Relaxed structures from a DFT study of Cu substituting for Ru at the Σ9 (221)[1-10] symmetric tilt grain boundary in CsCl-type RuAl

They can include metastable forms and reference structures, such as a clean host or a free molecule. Learned potentials proposed many of the starting structures, and made any amorphous part.

A periodic cell (Al72CuRu71), relaxed in r2SCAN with the first 21 atoms held:
144
Lattice="6.328 6.328 0 -6.328 6.328 0 0 0 24.4298" pbc="T T T"
Al 0 2.816 0
Ru -2.109 4.213 0
Ru 2.109 4.213 0
Al -4.219 5.723 0
Al 0 5.723 0
Al 4.219 5.723 0
Al -2.109 9.144 0
Al 2.109 9.144 0
Ru 0 10.541 0
Ru -4.219 7.875 1.265
Ru 0 7.875 1.265
Ru 4.219 7.875 1.265
Al -2.109 6.27 1.67
Al 2.109 6.27 1.67
Al 0 12.598 1.67
Al -2.109 6.27 22.76
Al 2.109 6.27 22.76
Al 0 12.598 22.76
Ru -4.219 7.875 23.165
Ru 0 7.875 23.165
Ru 4.219 7.875 23.165
Ru -4.216 4.906 2.189
Ru 0.001 4.908 2.189
Ru 4.217 4.906 2.188
Al 0.002 9.951 2.645
Al -2.106 3.622 2.655
Al 2.108 3.622 2.655
Ru 0.002 2.119 2.946
Ru -2.108 8.449 2.94
Ru 2.113 8.449 2.941
Al -4.213 7.017 3.687
Al 0.001 7.014 3.677
Al 4.215 7.017 3.687
Ru 0 11.978 4.132
Ru -2.107 5.639 4.163
Ru 2.108 5.64 4.163
Al 0.001 4.177 4.642
Al -2.107 10.532 4.652
Al 2.107 10.531 4.652
Ru -2.118 2.824 5.098
Ru 2.119 2.824 5.098
Ru 0 9.147 5.084
Al 0.001 1.446 5.566
Al -2.106 7.775 5.564
Al 2.107 7.775 5.564
Ru -4.216 6.336 6.111
Ru 0 6.305 6.092
Ru 4.217 6.337 6.112
Al 0.001 11.248 6.55
Al -2.114 4.893 6.664
Al 2.115 4.893 6.664
Ru 0.001 3.514 7.125
Ru -2.078 9.855 7.152
Ru 2.079 9.855 7.152
Al 0 8.4 7.521
Al -2.108 2.138 7.579
Al 2.109 2.137 7.579
Ru 0 0.654 8.07
Ru -2.101 7.043 8.062
Ru 2.102 7.043 8.062
Al -4.162 5.666 8.546
Al 0 5.681 8.547
Al 4.163 5.666 8.546
Cu 0 10.518 9.07
Ru -2.106 4.221 9.234
Ru 2.106 4.221 9.235
Al 0 2.721 9.563
Al -2.171 9.031 9.594
Al 2.171 9.031 9.594
Ru -4.242 7.736 10.04
Ru 4.243 7.736 10.04
Ru 0 7.865 10.037
Al -2.131 6.359 10.546
Al 2.132 6.36 10.545
Al 0.001 0.049 10.555
Ru -4.391 4.755 10.947
Ru 0.003 4.8 10.95
Ru 4.394 4.754 10.946
Al -2.145 3.528 11.966
Al 2.146 3.526 11.972
Ru -0.001 2.157 12.228
Al -4.232 6.92 12.224
Al -0.001 6.926 12.198
Al 4.231 6.919 12.224
Ru -2.118 8.422 12.225
Ru 2.117 8.422 12.225
Al -0.001 9.798 12.478
Ru -4.182 4.775 13.49
Ru -0.001 4.756 13.49
Ru 4.181 4.775 13.49
Al 0 0.035 13.897
Al -2.101 6.383 13.884
Al 2.1 6.383 13.884
Ru -4.218 7.732 14.417
Ru 0 7.737 14.399
Ru 4.217 7.733 14.417
Al 0 2.678 14.878
Al -2.1 9.029 14.867
Al 2.1 9.029 14.867
Ru -2.098 4.196 15.14
Ru 2.098 4.196 15.14
Ru 0.001 10.543 15.194
Al -4.219 5.635 15.901
Al 0 5.634 15.899
Al 4.219 5.636 15.901
Ru 0 0.681 16.396
Ru -2.107 7.01 16.38
Ru 2.108 7.01 16.38
Al -2.11 2.128 16.866
Al 2.11 2.128 16.866
Al 0 8.457 16.859
Ru -0.001 3.504 17.312
Ru -2.111 9.83 17.308
Ru 2.11 9.83 17.308
Al -2.11 4.872 17.767
Al 2.109 4.872 17.767
Al 0 11.2 17.784
Ru -4.217 6.321 18.326
Ru 0 6.321 18.324
Ru 4.216 6.321 18.326
Al 0 1.443 18.885
Al -2.109 7.77 18.878
Al 2.109 7.77 18.877
Ru -2.109 2.812 19.341
Ru 2.109 2.812 19.341
Ru 0 9.136 19.34
Al 0 4.188 19.788
Al -2.109 10.514 19.787
Al 2.108 10.515 19.787
Ru -2.111 5.632 20.266
Ru 2.109 5.632 20.266
Ru 0 11.961 20.27
Al -0.001 7.006 20.75
Al -4.219 7.008 20.751
Al 4.218 7.008 20.75
Ru 0 2.115 21.495
Ru -2.109 8.442 21.492
Ru 2.108 8.442 21.492
Al -2.11 3.622 21.78
Al 2.11 3.622 21.78
Al -0.001 9.949 21.779
Ru -4.219 4.904 22.243
Ru 0 4.904 22.243
Ru 4.218 4.904 22.243

A periodic cell (Al72CuRu71), relaxed in r2SCAN with the first 21 atoms held:
144
Lattice="6.328 6.328 0 -6.328 6.328 0 0 0 24.4298" pbc="T T T"
Al 0 2.816 0
Ru -2.109 4.213 0
Ru 2.109 4.213 0
Al -4.219 5.723 0
Al 0 5.723 0
Al 4.219 5.723 0
Al -2.109 9.144 0
Al 2.109 9.144 0
Ru 0 10.541 0
Ru -4.219 7.875 1.265
Ru 0 7.875 1.265
Ru 4.219 7.875 1.265
Al -2.109 6.27 1.67
Al 2.109 6.27 1.67
Al 0 12.598 1.67
Al -2.109 6.27 22.76
Al 2.109 6.27 22.76
Al 0 12.598 22.76
Ru -4.219 7.875 23.165
Ru 0 7.875 23.165
Ru 4.219 7.875 23.165
Ru -4.218 4.906 2.187
Ru 0.001 4.905 2.187
Ru 4.219 4.904 2.187
Al -2.107 3.623 2.649
Al 0 9.951 2.649
Al 2.111 3.62 2.653
Ru 0.004 2.116 2.941
Ru -2.11 8.444 2.941
Ru 2.112 8.445 2.938
Al -4.218 7.009 3.688
Al 0 7.01 3.679
Al 4.22 7.01 3.679
Ru -2.108 5.636 4.164
Ru 2.11 5.634 4.162
Ru 0 11.964 4.164
Al 0.002 4.188 4.644
Al -2.111 10.517 4.644
Al 2.11 10.523 4.638
Ru -2.107 2.816 5.086
Ru 2.11 2.815 5.098
Ru -0.002 9.144 5.086
Al 2.109 7.77 5.546
Al 0.001 1.444 5.561
Al -2.109 7.772 5.561
Ru -4.218 6.324 6.12
Ru 0.001 6.323 6.102
Ru 4.218 6.324 6.102
Al -2.109 4.881 6.66
Al 2.11 4.878 6.66
Al 0.001 11.209 6.66
Ru 0.001 3.511 7.122
Ru -2.108 9.839 7.123
Ru 2.11 9.833 7.105
Al -2.105 2.12 7.554
Al 2.11 2.136 7.577
Al -0.004 8.448 7.553
Ru 2.109 7.016 8.045
Ru 0.014 0.684 8.057
Ru -2.123 7.012 8.057
Al 0.003 5.651 8.536
Al 4.215 5.651 8.535
Al -4.219 5.594 8.563
Ru -2.108 4.194 9.247
Ru -0.002 10.521 9.248
Ru 2.109 4.213 9.265
Al 2.11 9.06 9.524
Al 0.011 2.708 9.57
Al -2.121 9.035 9.57
Ru -4.218 7.707 10.038
Ru 0.019 7.774 10.019
Ru 4.2 7.773 10.02
Al -0.039 0.055 10.523
Al -2.069 6.381 10.523
Al 2.11 6.381 10.534
Cu -4.216 4.727 10.97
Ru -0.019 4.789 10.957
Ru 4.244 4.788 10.956
Al 2.11 3.504 12.121
Ru 0.013 2.095 12.211
Al -4.219 6.895 12.226
Al 0 6.95 12.205
Al 4.217 6.949 12.206
Ru -2.123 8.423 12.211
Ru 2.109 8.51 12.175
Al -2.075 3.521 12.344
Al -0.034 9.849 12.349
Ru -4.218 4.78 13.49
Ru 0.034 4.8 13.477
Ru 4.184 4.8 13.477
Al -0.006 0.049 13.89
Al -2.103 6.378 13.889
Al 2.109 6.428 13.866
Ru -4.219 7.763 14.401
Ru 0 7.764 14.396
Ru 4.219 7.764 14.396
Al -0.008 2.718 14.86
Al -2.101 9.046 14.86
Al 2.109 9.047 14.885
Ru 2.11 4.224 15.137
Ru -2.11 4.224 15.189
Ru 0.001 10.552 15.19
Al -4.218 5.656 15.89
Al -0.004 5.654 15.896
Al 4.223 5.655 15.896
Ru -0.001 0.704 16.381
Ru -2.108 7.031 16.381
Ru 2.109 7.023 16.374
Al -2.112 2.143 16.86
Al 2.11 2.145 16.855
Al 0.002 8.471 16.86
Ru 0.001 3.519 17.306
Ru -2.111 9.847 17.306
Ru 2.109 9.847 17.317
Al -2.109 4.892 17.776
Al 2.109 4.886 17.767
Al 0 11.22 17.776
Ru -4.218 6.338 18.32
Ru 0.002 6.335 18.323
Ru 4.217 6.334 18.323
Al -0.001 1.453 18.877
Al -2.108 7.781 18.877
Al 2.11 7.779 18.874
Ru -2.109 2.822 19.338
Ru 2.109 2.822 19.337
Ru 0.001 9.15 19.338
Al 0 4.196 19.784
Al -2.11 10.524 19.784
Al 2.109 10.527 19.788
Ru -2.109 5.641 20.267
Ru 2.109 5.639 20.265
Ru -0.001 11.969 20.268
Al -4.219 7.016 20.748
Al 0.001 7.015 20.748
Al 4.217 7.015 20.748
Ru -0.002 2.12 21.492
Ru -2.108 8.447 21.492
Ru 2.109 8.446 21.491
Al -2.111 3.624 21.779
Al 2.109 3.623 21.778
Al 0.001 9.952 21.779
Ru -4.219 4.908 22.242
Ru 0 4.906 22.241
Ru 4.218 4.907 22.241

A periodic cell (Al72CuRu71), relaxed in r2SCAN with the first 21 atoms held:
144
Lattice="6.328 6.328 0 -6.328 6.328 0 0 0 24.4298" pbc="T T T"
Al 0 2.816 0
Ru -2.109 4.213 0
Ru 2.109 4.213 0
Al -4.219 5.723 0
Al 0 5.723 0
Al 4.219 5.723 0
Al -2.109 9.144 0
Al 2.109 9.144 0
Ru 0 10.541 0
Ru -4.219 7.875 1.265
Ru 0 7.875 1.265
Ru 4.219 7.875 1.265
Al -2.109 6.27 1.67
Al 2.109 6.27 1.67
Al 0 12.598 1.67
Al -2.109 6.27 22.76
Al 2.109 6.27 22.76
Al 0 12.598 22.76
Ru -4.219 7.875 23.165
Ru 0 7.875 23.165
Ru 4.219 7.875 23.165
Ru -4.217 4.906 2.188
Ru 0.001 4.902 2.187
Ru 4.219 4.906 2.188
Al 0.002 9.954 2.642
Al -2.108 3.622 2.652
Al 2.112 3.622 2.651
Ru 0.003 2.118 2.934
Ru -2.108 8.446 2.936
Ru 2.112 8.445 2.936
Al -4.218 7.006 3.687
Al 0.001 7.007 3.679
Al 4.221 7.007 3.687
Ru -2.107 5.635 4.161
Ru 2.108 5.635 4.161
Ru 0.001 11.962 4.164
Al 0 4.188 4.644
Al -2.111 10.524 4.646
Al 2.112 10.524 4.646
Ru -2.11 2.813 5.091
Ru 2.11 2.813 5.09
Ru 0 9.146 5.073
Al 0.001 1.429 5.555
Al -2.107 7.77 5.559
Al 2.108 7.77 5.559
Ru -4.209 6.324 6.115
Ru 0.001 6.328 6.106
Ru 4.211 6.324 6.114
Al -2.103 4.881 6.659
Al 2.105 4.88 6.659
Al 0.001 11.207 6.657
Ru 0.001 3.48 7.109
Ru -2.109 9.834 7.121
Ru 2.111 9.834 7.121
Al 0.001 8.481 7.522
Al -2.113 2.121 7.571
Al 2.114 2.122 7.571
Ru 0.001 0.67 8.059
Ru -2.071 7.022 8.085
Ru 2.072 7.021 8.085
Al -4.204 5.635 8.544
Al 0 5.587 8.5
Al 4.204 5.635 8.544
Ru -2.083 4.214 9.258
Ru 2.083 4.214 9.259
Ru -0.001 10.497 9.281
Al -2.152 9.056 9.547
Al 2.152 9.056 9.548
Al 0 2.686 9.551
Ru -4.209 7.741 10.028
Ru 4.21 7.741 10.028
Cu 0 7.773 9.958
Al 0.001 0.045 10.543
Al -2.144 6.343 10.566
Al 2.146 6.344 10.567
Ru 0.003 4.78 10.941
Ru -4.247 4.769 10.965
Ru 4.253 4.768 10.966
Ru 0 2.135 12.21
Al -2.13 3.504 12.17
Al 2.131 3.505 12.173
Al -4.225 6.943 12.214
Al 0 6.923 12.163
Al 4.226 6.944 12.214
Ru -2.061 8.438 12.17
Ru 2.062 8.438 12.169
Al 0.001 9.901 12.568
Ru -4.175 4.81 13.484
Ru 0 4.781 13.483
Ru 4.176 4.811 13.484
Al 0 0.057 13.894
Al -2.093 6.403 13.879
Al 2.093 6.402 13.879
Ru -4.207 7.767 14.396
Ru 0 7.755 14.368
Ru 4.207 7.767 14.396
Al 0 2.707 14.864
Al -2.087 9.058 14.859
Al 2.088 9.057 14.859
Ru -2.102 4.219 15.15
Ru 2.103 4.218 15.15
Ru 0 10.569 15.213
Al -4.217 5.663 15.901
Al 0.001 5.66 15.893
Al 4.218 5.663 15.901
Ru 0.001 0.71 16.378
Ru -2.107 7.035 16.372
Ru 2.108 7.035 16.372
Al 0 8.474 16.845
Al -2.111 2.146 16.859
Al 2.111 2.146 16.859
Ru 0 3.525 17.307
Ru -2.11 9.85 17.307
Ru 2.11 9.85 17.307
Al -2.11 4.893 17.767
Al 2.11 4.893 17.766
Al 0 11.226 17.783
Ru -4.216 6.339 18.325
Ru 0 6.34 18.32
Ru 4.217 6.339 18.325
Al 0 1.455 18.875
Al -2.109 7.783 18.873
Al 2.11 7.783 18.873
Ru -2.107 2.825 19.338
Ru 2.108 2.825 19.338
Ru 0 9.15 19.336
Al 0 4.202 19.783
Al -2.109 10.526 19.784
Al 2.109 10.526 19.784
Ru -2.11 5.643 20.265
Ru 2.109 5.643 20.265
Ru 0 11.971 20.269
Al -4.218 7.018 20.749
Al 0 7.017 20.747
Al 4.218 7.018 20.749
Ru 0 2.121 21.493
Ru -2.109 8.448 21.491
Ru 2.109 8.448 21.491
Al -2.11 3.625 21.778
Al 2.109 3.625 21.778
Al 0 9.952 21.777
Ru -4.218 4.908 22.241
Ru 0 4.909 22.24
Ru 4.218 4.908 22.24

A periodic cell (Al72CuRu71), relaxed in r2SCAN with the first 21 atoms held:
144
Lattice="6.328 6.328 0 -6.328 6.328 0 0 0 24.4298" pbc="T T T"
Al 0 2.816 0
Ru -2.109 4.213 0
Ru 2.109 4.213 0
Al -4.219 5.723 0
Al 0 5.723 0
Al 4.219 5.723 0
Al -2.109 9.144 0
Al 2.109 9.144 0
Ru 0 10.541 0
Ru -4.219 7.875 1.265
Ru 0 7.875 1.265
Ru 4.219 7.875 1.265
Al -2.109 6.27 1.67
Al 2.109 6.27 1.67
Al 0 12.598 1.67
Al -2.109 6.27 22.76
Al 2.109 6.27 22.76
Al 0 12.598 22.76
Ru -4.219 7.875 23.165
Ru 0 7.875 23.165
Ru 4.219 7.875 23.165
Ru -4.218 4.907 2.185
Ru 0 4.905 2.187
Ru 4.219 4.905 2.187
Al -2.107 3.624 2.649
Al 2.111 3.623 2.647
Al 0.001 9.951 2.649
Ru 0.003 2.118 2.937
Ru -2.108 8.446 2.937
Ru 2.112 8.447 2.934
Al -4.218 7.009 3.683
Al 0.001 7.012 3.679
Al 4.22 7.012 3.679
Ru -2.107 5.638 4.161
Ru 2.11 5.636 4.158
Ru -0.001 11.966 4.161
Al 0.001 4.193 4.644
Al -2.109 10.521 4.644
Al 2.11 10.527 4.633
Ru -2.109 2.82 5.087
Ru 2.109 2.818 5.085
Ru -0.001 9.148 5.087
Al 2.109 7.775 5.54
Al 0.002 1.445 5.556
Al -2.11 7.774 5.556
Ru -4.218 6.327 6.11
Ru 0 6.33 6.104
Ru 4.219 6.33 6.103
Al 2.11 4.879 6.648
Al -2.104 4.888 6.658
Al -0.004 11.216 6.658
Ru -0.001 3.509 7.119
Ru -2.107 9.837 7.118
Ru 2.11 9.846 7.095
Al -2.109 2.138 7.565
Al 2.11 2.124 7.562
Al 0.001 8.466 7.565
Ru 2.11 7.025 8.033
Ru -0.007 0.693 8.059
Ru -2.101 7.021 8.058
Al -4.219 5.639 8.534
Al 0.005 5.649 8.532
Al 4.213 5.649 8.532
Ru 2.109 4.185 9.226
Ru -2.104 4.205 9.268
Ru -0.007 10.533 9.268
Al 2.108 9.069 9.49
Al -0.002 2.705 9.57
Al -2.109 9.033 9.57
Ru -4.219 7.74 10.025
Ru 0.034 7.772 10.052
Ru 4.184 7.772 10.051
Al -0.005 0.05 10.539
Al 2.109 6.345 10.471
Al -2.104 6.377 10.538
Ru 0.025 4.789 10.945
Ru 4.199 4.788 10.944
Ru -4.218 4.767 10.97
Ru -0.013 2.115 12.215
Al 2.109 3.504 12.207
Al -2.08 3.573 12.226
Al -4.22 6.942 12.215
Al -0.046 6.904 12.215
Al 4.264 6.904 12.214
Ru -2.098 8.443 12.215
Cu 2.109 8.475 12.213
Al -0.03 9.9 12.231
Ru -4.219 4.769 13.459
Ru 0.027 4.79 13.487
Ru 4.19 4.79 13.486
Al -0.006 0.051 13.893
Al -2.104 6.379 13.892
Al 2.109 6.35 13.959
Ru -4.219 7.742 14.405
Ru 0.035 7.774 14.377
Ru 4.184 7.774 14.377
Al -0.003 2.706 14.861
Al -2.107 9.035 14.861
Al 2.109 9.072 14.94
Ru -2.103 4.208 15.164
Ru 2.109 4.187 15.202
Ru -0.007 10.536 15.163
Al -4.219 5.64 15.896
Al 0.004 5.65 15.899
Al 4.213 5.651 15.899
Ru -0.008 0.695 16.373
Ru -2.102 7.024 16.372
Ru 2.109 7.028 16.397
Al -2.11 2.14 16.864
Al 2.109 2.127 16.868
Al 0 8.469 16.864
Ru -0.002 3.512 17.312
Ru -2.109 9.839 17.312
Ru 2.109 9.849 17.335
Al -2.105 4.89 17.772
Al 2.109 4.88 17.781
Al -0.005 11.217 17.772
Ru -4.219 6.329 18.32
Ru 0 6.332 18.327
Ru 4.218 6.332 18.327
Al 0.001 1.447 18.875
Al -2.111 7.775 18.875
Al 2.109 7.777 18.89
Ru -2.109 2.82 19.342
Ru 2.109 2.817 19.345
Ru -0.001 9.148 19.343
Al 0 4.194 19.786
Al -2.111 10.521 19.786
Al 2.109 10.527 19.797
Ru -2.109 5.638 20.269
Ru 2.109 5.637 20.271
Ru -0.003 11.966 20.269
Al -4.219 7.01 20.747
Al -0.001 7.013 20.751
Al 4.218 7.013 20.751
Ru 0 2.118 21.494
Ru -2.11 8.446 21.494
Ru 2.109 8.447 21.496
Al -2.109 3.624 21.781
Al 2.109 3.623 21.782
Al -0.001 9.952 21.781
Ru -4.219 4.907 22.244
Ru 0 4.906 22.243
Ru 4.218 4.906 22.243

A slab (Al72CuRu71, net moment 5.6 μB), relaxed in r2SCAN with the first 21 atoms held:
144
Lattice="6.328 6.328 0 -6.328 6.328 0 0 0 36.23" pbc="T T F"
Al -2.109 6.254 15.664
Al 2.109 6.254 15.664
Al 0 12.582 15.664
Ru -4.219 7.867 16.067
Ru 0 7.867 16.067
Ru 4.219 7.867 16.067
Ru -2.109 4.2 17.331
Ru 2.109 4.2 17.331
Al -4.219 5.71 17.33
Al 0 5.71 17.33
Al 4.219 5.71 17.33
Ru 0 10.528 17.331
Al 0 2.807 17.37
Al -2.109 9.135 17.37
Al 2.109 9.135 17.37
Ru -4.219 7.859 18.601
Ru 0 7.859 18.601
Ru 4.219 7.859 18.601
Al -2.109 6.256 18.995
Al 2.109 6.256 18.995
Al 0 12.584 18.995
Cu -4.219 5.022 6.495
Ru -0.011 4.986 6.496
Ru 4.226 4.985 6.496
Al 0.057 0.065 6.821
Al -2.168 6.393 6.822
Al 2.108 6.464 6.798
Ru -4.22 7.729 7.261
Ru -0.018 7.677 7.253
Ru 4.235 7.677 7.253
Al 2.108 9.132 7.714
Al 0.002 2.719 7.783
Al -2.113 9.046 7.783
Ru 2.109 4.231 8.019
Ru -2.053 4.185 8.068
Ru -0.059 10.512 8.067
Al -4.22 5.62 8.815
Al 0.002 5.654 8.855
Al 4.215 5.654 8.855
Ru 0.013 0.677 9.279
Ru -2.124 7.005 9.279
Ru 2.109 7.037 9.257
Al -2.101 2.108 9.734
Al 2.108 2.112 9.738
Al -0.01 8.435 9.734
Ru 0.009 3.497 10.216
Ru -2.12 9.825 10.216
Ru 2.108 9.819 10.18
Al -2.111 4.869 10.668
Al 2.109 4.893 10.667
Al 0.001 11.197 10.668
Ru -4.219 6.317 11.223
Ru 0 6.323 11.236
Ru 4.218 6.323 11.236
Al 0.003 1.433 11.772
Al -2.113 7.761 11.772
Al 2.109 7.766 11.765
Ru -2.106 2.81 12.233
Ru 2.109 2.815 12.229
Ru -0.004 9.138 12.232
Al 0.001 4.182 12.688
Al -2.112 10.509 12.688
Al 2.108 10.505 12.674
Ru -2.112 5.629 13.165
Ru 2.108 5.634 13.168
Ru 0 11.958 13.164
Al -4.219 7.009 13.645
Al -0.002 7.01 13.653
Al 4.219 7.01 13.653
Ru 0.004 2.109 14.399
Ru -2.112 8.437 14.398
Ru 2.11 8.438 14.399
Al -2.108 3.612 14.673
Al 2.11 3.614 14.673
Al -0.001 9.94 14.673
Ru -4.219 4.897 15.137
Ru 0 4.896 15.141
Ru 4.219 4.896 15.141
Ru -4.219 4.89 19.518
Ru 0 4.89 19.518
Ru 4.218 4.89 19.518
Al -2.11 3.607 19.982
Al 2.109 3.607 19.982
Al 0 9.935 19.982
Ru 0 2.097 20.279
Ru -2.11 8.425 20.279
Ru 2.109 8.425 20.278
Al -4.219 6.988 21.029
Al -0.001 6.988 21.029
Al 4.218 6.988 21.029
Ru -2.11 5.624 21.489
Ru 2.108 5.624 21.489
Ru -0.001 11.951 21.489
Al -0.001 4.188 21.975
Al -2.11 10.516 21.975
Al 2.109 10.516 21.975
Ru -2.11 2.798 22.42
Ru 2.109 2.798 22.42
Ru 0 9.125 22.42
Al 0 1.427 22.899
Al -2.11 7.755 22.899
Al 2.109 7.755 22.899
Ru -4.219 6.321 23.477
Ru -0.001 6.321 23.477
Ru 4.218 6.321 23.477
Al -2.11 4.882 23.955
Al 2.109 4.882 23.955
Al 0 11.21 23.955
Ru 0 3.507 24.443
Ru -2.109 9.834 24.443
Ru 2.109 9.834 24.443
Al -2.109 2.122 24.914
Al 2.109 2.122 24.914
Al 0 8.45 24.914
Ru 0 0.68 25.411
Ru -2.109 7.008 25.411
Ru 2.11 7.008 25.411
Al -4.219 5.586 25.973
Al 0 5.586 25.973
Al 4.219 5.586 25.973
Ru -2.11 4.216 26.448
Ru 2.109 4.216 26.447
Ru -0.001 10.544 26.448
Al 0 2.787 26.904
Al -2.11 9.115 26.904
Al 2.109 9.115 26.904
Ru -4.219 7.711 27.359
Ru -0.001 7.711 27.359
Ru 4.218 7.711 27.359
Al -0.001 0 27.902
Al -2.11 6.328 27.902
Al 2.109 6.328 27.901
Ru -4.22 4.894 28.494
Ru -0.001 4.894 28.494
Ru 4.218 4.894 28.494
Al -2.11 3.473 28.87
Al 2.109 3.473 28.87
Al 0 9.801 28.87
Ru 0 2.109 29.372
Ru -2.109 8.437 29.372
Ru 2.109 8.437 29.372
Al -4.219 7.09 29.735
Al -0.001 7.091 29.735
Al 4.218 7.091 29.735

A slab (Al72CuRu71, net moment 7.4 μB), relaxed in r2SCAN with the first 21 atoms held:
144
Lattice="6.328 6.328 0 -6.328 6.328 0 0 0 36.23" pbc="T T F"
Al -2.109 6.254 15.664
Al 2.109 6.254 15.664
Al 0 12.582 15.664
Ru -4.219 7.867 16.067
Ru 0 7.867 16.067
Ru 4.219 7.867 16.067
Ru -2.109 4.2 17.331
Ru 2.109 4.2 17.331
Al -4.219 5.71 17.33
Al 0 5.71 17.33
Al 4.219 5.71 17.33
Ru 0 10.528 17.331
Al 0 2.807 17.37
Al -2.109 9.135 17.37
Al 2.109 9.135 17.37
Ru -4.219 7.859 18.601
Ru 0 7.859 18.601
Ru 4.219 7.859 18.601
Al -2.109 6.256 18.995
Al 2.109 6.256 18.995
Al 0 12.584 18.995
Ru -0.003 4.994 6.408
Ru -4.192 5.002 6.491
Ru 4.185 5.001 6.49
Al -0.004 0.091 6.822
Al -2.049 6.403 6.816
Al 2.045 6.404 6.816
Ru -4.197 7.667 7.255
Ru 4.193 7.67 7.255
Cu -0.002 7.728 7.366
Al 0.001 2.748 7.728
Al -2.114 9.066 7.777
Al 2.11 9.067 7.778
Ru -0.001 10.529 8.041
Ru -2.136 4.184 8.054
Ru 2.135 4.185 8.055
Al 0 5.576 8.796
Al -4.216 5.64 8.852
Al 4.214 5.642 8.852
Ru -0.001 0.692 9.277
Ru -2.086 7.02 9.268
Ru 2.084 7.02 9.268
Al -4.216 8.438 9.734
Al 4.215 8.438 9.734
Al -0.001 8.485 9.797
Ru -0.001 3.48 10.196
Ru -2.11 9.822 10.209
Ru 2.109 9.821 10.21
Al -2.106 4.871 10.673
Al 2.105 4.872 10.673
Al 0 11.207 10.675
Ru -4.219 6.327 11.231
Ru 0 6.333 11.181
Ru 4.22 6.326 11.232
Al 0 1.437 11.778
Al -2.106 7.768 11.787
Al 2.105 7.767 11.787
Ru -2.109 2.811 12.233
Ru 2.107 2.811 12.234
Ru 0 9.146 12.253
Al -0.001 4.197 12.671
Al -2.112 10.515 12.688
Al 2.111 10.515 12.688
Ru -2.111 5.63 13.169
Ru 2.11 5.63 13.17
Ru -0.001 11.962 13.167
Al 0 6.997 13.633
Al -4.219 7.009 13.651
Al 4.218 7.009 13.651
Ru 0.001 2.116 14.408
Ru -2.104 8.437 14.406
Ru 2.106 8.437 14.406
Al -2.113 3.613 14.674
Al 2.114 3.613 14.674
Al 0.001 9.948 14.685
Ru -4.219 4.899 15.141
Ru 0 4.894 15.139
Ru 4.219 4.899 15.141
Ru -4.219 4.89 19.518
Ru 0 4.891 19.518
Ru 4.219 4.89 19.518
Al -2.11 3.607 19.982
Al 2.109 3.607 19.982
Al 0 9.935 19.983
Ru 0 2.097 20.277
Ru -2.109 8.425 20.279
Ru 2.108 8.425 20.279
Al -4.219 6.988 21.029
Al -0.001 6.988 21.03
Al 4.218 6.988 21.029
Ru -2.11 5.624 21.489
Ru 2.108 5.624 21.489
Ru -0.001 11.952 21.489
Al -0.001 4.188 21.975
Al -2.11 10.516 21.975
Al 2.109 10.516 21.975
Ru -2.11 2.798 22.42
Ru 2.109 2.798 22.42
Ru 0 9.126 22.42
Al 0 1.427 22.899
Al -2.11 7.755 22.899
Al 2.109 7.755 22.899
Ru -4.219 6.322 23.477
Ru -0.001 6.321 23.477
Ru 4.218 6.322 23.477
Al -2.11 4.882 23.954
Al 2.109 4.882 23.955
Al -0.001 11.21 23.955
Ru 0 3.507 24.443
Ru -2.11 9.835 24.443
Ru 2.109 9.834 24.443
Al -2.109 2.123 24.914
Al 2.109 2.123 24.914
Al 0 8.45 24.914
Ru 0 0.68 25.411
Ru -2.109 7.008 25.411
Ru 2.109 7.008 25.411
Al -4.219 5.586 25.973
Al 0 5.586 25.973
Al 4.218 5.586 25.973
Ru -2.11 4.217 26.448
Ru 2.109 4.217 26.448
Ru -0.001 10.545 26.448
Al -0.001 2.788 26.904
Al -2.11 9.116 26.904
Al 2.108 9.116 26.903
Ru -4.219 7.711 27.359
Ru -0.001 7.711 27.359
Ru 4.218 7.711 27.359
Al -0.001 0 27.902
Al -2.11 6.328 27.902
Al 2.108 6.328 27.902
Ru -4.22 4.895 28.494
Ru -0.001 4.895 28.494
Ru 4.217 4.895 28.494
Al -2.11 3.473 28.87
Al 2.109 3.473 28.87
Al -0.001 9.801 28.87
Ru 0 2.109 29.372
Ru -2.11 8.437 29.372
Ru 2.109 8.437 29.372
Al -4.22 7.091 29.735
Al -0.001 7.091 29.735
Al 4.218 7.091 29.735
